Relaxed structures: P21/c XeF4(10-2) on I-42d CuInSe2(110)

2 cells of XeF4(10-2) on 2 of CuInSe2(110), with [201] along [1-10]; the film is strained by +2.8% and +0.0% in the plane and −0.8% along its normal. The learned potential PET-MAD placed the film on the substrate, for up to three pairs of terminations. DFT then relaxed up to 6 Å on each side of the interface, with the rest of the substrate held and the rest of the film rigid, and the same atoms of each slab alone.

The interface (22 Cu, 96 F, 22 In, 44 Se and 24 Xe atoms), relaxed in r2SCAN+rVV10:
208
Lattice="4.7131 6.689 0 -9.4933 6.689 0 0 0 56" pbc="T T F"
Se -6.941 7.616 6.643
Se 0.162 7.616 6.643
Se -2.388 4.078 6.81
Se -4.778 10.767 6.81
In -9.012 6.515 7.514
In -1.908 6.515 7.514
Cu -6.826 9.763 7.531
Cu 0.277 9.763 7.531
Cu -6.184 6.815 8.752
Cu 0.919 6.815 8.752
Se -5.91 4.343 8.855
Se 1.193 4.343 8.855
In -1.187 3.265 8.957
In -3.577 9.954 8.957
Se -3.761 7.378 9.087
Se 3.342 7.378 9.087
Se -7.209 7.451 10.856
Se -0.106 7.451 10.856
In -4.744 3.377 10.979
In 2.359 3.377 10.979
Cu -2.399 6.683 10.963
Cu 4.705 6.683 10.963
Se -2.302 4.273 11.113
Se -4.692 10.962 11.113
Se -1.115 0.937 12.904
Se -3.506 7.626 12.904
Cu -1.195 3.345 13.027
In -5.942 6.689 13.027
In 1.161 6.689 13.027
Cu -3.585 10.034 13.027
Se 1.099 4.08 13.151
Se -1.291 10.769 13.151
Se -2.453 4.08 14.949
Se -4.843 10.769 14.949
In 0 0 15.073
Cu -4.747 3.344 15.073
Cu 2.357 3.344 15.073
In -2.39 6.689 15.073
Se -7.057 7.626 15.197
Se 0.046 7.626 15.197
Se -5.862 4.282 16.995
Se 1.241 4.282 16.995
In -1.195 3.345 17.119
Cu -5.942 6.689 17.119
Cu 1.161 6.689 17.119
In -3.585 10.034 17.119
Se -3.648 7.424 17.242
Se 3.455 7.424 17.242
Se -7.199 7.424 19.041
Se -0.096 7.424 19.041
Cu 0 0 19.164
In -4.747 3.344 19.164
In 2.357 3.344 19.164
Cu -2.39 6.689 19.164
Se -2.31 4.282 19.288
Se -4.701 10.971 19.288
Se -1.115 0.937 21.086
Se -3.506 7.626 21.086
Cu -1.195 3.345 21.21
In -5.942 6.689 21.21
In 1.161 6.689 21.21
Cu -3.585 10.034 21.21
Se 1.099 4.08 21.333
Se -1.291 10.769 21.333
Se -4.821 10.769 23.143
Se -2.366 3.961 23.224
In -2.373 6.539 23.209
Cu -7.106 10.068 23.23
Cu -4.693 3.381 23.253
In 4.636 6.678 23.312
Se -7.132 7.667 23.328
Se 0.025 7.649 23.35
Se -5.936 4.26 25.07
Se 1.288 4.352 25.08
Se -3.924 7.361 25.138
Cu -6.198 6.651 25.29
Cu 1.086 6.745 25.324
Se 3.381 7.507 25.458
In -3.624 10.001 25.472
In -1.08 3.479 25.739
Cu -2.33 7.061 26.904
Cu -4.651 13.152 27.005
Se -7.232 7.315 27.234
F -2.436 8.952 27.153
Se -2.605 4.793 27.324
Se 0.027 7.286 27.308
In 2.09 3.205 27.402
In -0.351 9.912 27.447
Se -4.957 10.891 27.47
F -0.007 3.035 27.602
F -6.051 4.551 28.528
F -3.896 7.356 28.794
F 4.047 7.1 28.921
F 1.842 4.659 28.979
F -3.855 2.861 29.264
F -1.649 8.614 29.7
F 1.109 2.196 30.072
Xe -3.546 8.683 30.259
Xe 0.396 5.03 30.536
F -5.473 8.652 30.539
Xe 0.251 0.539 30.736
Xe -3.786 4.038 31.024
F -5.258 12.137 31.065
F -3.294 9.975 31.684
F -0.958 5.439 31.855
F -0.769 2.759 32.066
F -6.213 5.922 32.131
F -1.448 7.929 32.108
F -8.479 7.381 32.504
F -6.836 10.393 32.453
F -3.586 5.094 32.648
F 1.823 8.581 32.881
F 3.254 6.264 33.526
F -4.456 7.535 33.531
F -0.768 9.998 33.702
F 0.304 3.785 33.979
Xe -6.006 6.417 34.043
Xe -1.486 2.846 34.092
Xe -1.165 8.104 34.063
Xe -6.257 11.102 34.195
F -1.637 6.241 34.412
F -2.875 12.03 34.431
F -6.28 9.261 34.849
F -3.016 2.233 35.221
F 0.936 1.347 35.501
F -3.811 4.692 35.501
F 1.125 6.23 35.493
F -3.622 9.574 35.493
F -1.082 3.501 35.947
F -5.829 6.845 35.947
F -0.883 8.387 35.944
F -5.629 11.731 35.944
F 1.568 3.672 36.903
F -3.178 7.017 36.903
F 3.146 7.574 36.922
F -1.601 10.919 36.922
Xe -3.351 5.109 37.373
Xe 1.388 6.791 37.367
Xe -8.098 8.453 37.373
Xe -3.359 10.136 37.367
F -3.533 3.2 37.832
F -0.365 5.999 37.817
F -8.28 6.544 37.832
F -5.111 9.344 37.817
F -0.878 3.387 38.792
F 3.645 5.193 38.799
F -5.625 6.731 38.792
F -1.101 8.537 38.799
F -2.886 5.543 39.243
F 1.628 7.346 39.246
F -7.633 8.888 39.243
F -3.119 10.691 39.246
F -0.435 0.829 40.202
F -5.182 4.174 40.202
F 1.142 4.731 40.22
F -3.604 8.076 40.22
Xe -0.616 3.948 40.666
Xe -5.362 7.292 40.666
Xe -0.641 8.954 40.671
Xe -5.388 12.299 40.671
F -2.368 3.156 41.116
F -7.115 6.5 41.116
F -0.823 7.045 41.131
F -5.57 10.39 41.131
F 1.642 2.35 42.098
F -3.105 5.694 42.098
F 1.831 7.232 42.091
F -2.915 10.577 42.091
F -0.376 4.503 42.545
F -5.122 7.848 42.545
F -0.176 9.389 42.542
F -4.923 12.734 42.542
F -0.969 1.933 43.613
F 2.316 4.622 43.59
F -5.715 5.277 43.613
F -2.431 7.966 43.59
Xe -2.706 6.05 44.001
Xe 2.022 7.724 43.997
Xe -7.452 9.394 44.001
Xe -2.724 11.069 43.997
F -2.97 4.136 44.413
F 0.312 6.826 44.395
F -7.717 7.481 44.413
F -4.434 10.171 44.395
F -0.296 4.286 45.436
F -5.042 7.631 45.436
F -0.472 9.38 45.433
F -5.219 12.725 45.433
F -2.315 6.4 45.923
F 2.191 8.185 45.928
F -7.061 9.745 45.923
F -2.556 11.53 45.928
F 0.156 1.635 46.928
F -4.591 4.979 46.928
F 1.634 5.589 47.003
F -3.112 8.933 47.003
Xe -0.099 4.697 47.364
Xe -4.846 8.042 47.364
Xe -0.147 9.751 47.352
Xe -4.893 13.095 47.352
F -1.83 3.81 47.721
F -6.576 7.155 47.721
F -0.386 7.83 47.76
F -5.132 11.175 47.76
F -4.558 3.462 49.243
F -9.304 6.807 49.243
F 0.13 5.074 49.272
F -4.617 8.419 49.272

The strained slab of P21/c XeF4(10-2) alone (96 F and 24 Xe atoms), relaxed in r2SCAN+rVV10:
120
Lattice="4.7131 6.689 0 -9.4933 6.689 0 0 0 33.6" pbc="T T F"
F -4.31 3.926 6.586
F 0.534 5.476 6.606
F -9.063 7.254 6.604
F -4.226 8.814 6.612
F 1.078 2.802 8.084
F -3.667 6.165 8.066
F 2.45 6.846 8.053
F -2.31 10.183 8.059
Xe -3.955 4.267 8.463
Xe 0.762 5.942 8.477
Xe -8.702 7.591 8.481
Xe -3.999 9.28 8.483
F -0.92 5.016 8.894
F -5.681 8.353 8.902
F 0.452 9.054 8.854
F -4.293 12.378 8.87
F -1.562 2.423 9.953
F 2.982 4.232 9.956
F -6.316 5.769 9.953
F -1.761 7.584 9.954
F -3.558 4.611 10.364
F 0.975 6.437 10.374
F -8.31 7.935 10.384
F -3.789 9.773 10.381
F 0.361 3.819 11.427
F 3.664 6.497 11.435
F -4.394 7.17 11.428
F -1.081 9.847 11.433
Xe -1.336 2.927 11.843
Xe -6.089 6.273 11.843
Xe -1.351 7.948 11.845
Xe -6.099 11.288 11.846
F -1.616 6.051 12.27
F 1.686 8.723 12.273
F -6.366 9.391 12.268
F -3.068 12.073 12.276
F 0.879 1.261 13.288
F -3.868 4.606 13.288
F 1.068 6.144 13.281
F -3.679 9.488 13.281
F -1.139 3.414 13.735
F -5.886 6.759 13.735
F -0.939 8.301 13.732
F -5.686 11.645 13.732
F 1.512 3.586 14.691
F -3.235 6.931 14.691
F 3.089 7.488 14.709
F -1.658 10.833 14.709
Xe -3.408 5.022 15.16
Xe 1.331 6.705 15.155
Xe -8.154 8.367 15.16
Xe -3.416 10.05 15.155
F -3.59 3.113 15.62
F -0.421 5.913 15.605
F -8.337 6.458 15.62
F -5.168 9.258 15.605
F -0.935 3.3 16.58
F 3.589 5.107 16.587
F -5.682 6.645 16.58
F -1.158 8.451 16.587
F -2.943 5.457 17.031
F 1.571 7.26 17.034
F -7.69 8.802 17.031
F -3.176 10.605 17.034
F -0.492 0.743 17.989
F -5.238 4.087 17.989
F 1.086 4.645 18.008
F -3.661 7.99 18.008
Xe -0.672 3.862 18.453
Xe -5.419 7.206 18.453
Xe -0.698 8.868 18.459
Xe -5.445 12.213 18.459
F -2.425 3.07 18.904
F -7.171 6.414 18.904
F -0.88 6.959 18.918
F -5.627 10.304 18.918
F 1.585 2.263 19.885
F -3.161 5.608 19.885
F 1.774 7.146 19.878
F -2.972 10.491 19.878
F -0.433 4.417 20.332
F -5.179 7.761 20.332
F -0.233 9.303 20.329
F -4.98 12.648 20.329
F -1.025 1.846 21.401
F 2.259 4.536 21.378
F -5.772 5.191 21.401
F -2.488 7.88 21.378
Xe -2.762 5.963 21.789
Xe 1.966 7.638 21.785
Xe -7.509 9.308 21.789
Xe -2.781 10.983 21.785
F -3.027 4.05 22.201
F 0.256 6.74 22.182
F -7.773 7.395 22.201
F -4.491 10.084 22.182
F -0.352 4.2 23.224
F -5.099 7.545 23.224
F -0.529 9.294 23.221
F -5.276 12.638 23.221
F -2.371 6.314 23.711
F 2.134 8.099 23.716
F -7.118 9.659 23.711
F -2.613 11.443 23.716
F 0.099 1.549 24.715
F -4.647 4.893 24.715
F 1.577 5.503 24.791
F -3.169 8.847 24.791
Xe -0.204 9.665 25.139
Xe -4.95 13.009 25.139
Xe -0.156 4.611 25.151
Xe -4.902 7.956 25.151
F -1.886 3.724 25.509
F -6.633 7.068 25.509
F -0.442 7.744 25.548
F -5.189 11.088 25.548
F -4.614 3.376 27.031
F -9.361 6.721 27.031
F 0.073 4.988 27.059
F -4.674 8.332 27.059
